Relaxed crystal structures

NbVC2 (R-3m), no spin, relaxed in r2SCAN:
{"group": "R-3m", "cell": {"a": 3.069, "c": 14.879}, "sites": [["V", "3a", 0, 0, 0], ["Nb", "3b", 0, 0, 0.5], ["C", "6c", 0, 0, 0.255]]}
